Relaxed structures from a DFT study of gaseous InCl(OH)2; name: chlorodihydroxoindium

They can include metastable forms and fragments. An ion may have rearranged or come apart. Learned potentials proposed many of the starting structures.

The neutral form of InCl(OH)2 (1 Cl, 2 H, 1 In and 2 O atoms, singlet), relaxed in ωB97X-D3(BJ):
6
pbc="F F F"
In -0.051 0.008 -0.023
Cl -2.125 0.388 -0.972
O 0.063 -0.842 1.737
H -0.805 -1.048 2.097
O 1.562 0.544 -0.996
H 1.355 0.951 -1.842

The cation of InCl(OH)2 (1 Cl, 2 H, 1 In and 2 O atoms, charge +1, doublet), relaxed in ωB97X-D3(BJ):
6
pbc="F F F"
In -0.273 0.593 -0.526
Cl -2.087 1.655 -1.206
O -1.022 -0.947 1.054
H -0.301 -1.448 1.501
O 1.466 -0.107 -0.168
H 2.217 0.254 -0.655

The anion of InCl(OH)2 (1 Cl, 2 H, 1 In and 2 O atoms, charge -1, doublet), relaxed in ωB97X-D3(BJ):
6
pbc="F F F"
In -0.744 -0.545 -0.123
Cl 0.75 -2.336 0.724
O -0.328 1.02 1.165
H 0.128 0.656 1.93
O -0.1 0.174 -1.944
H 0.295 1.031 -1.752
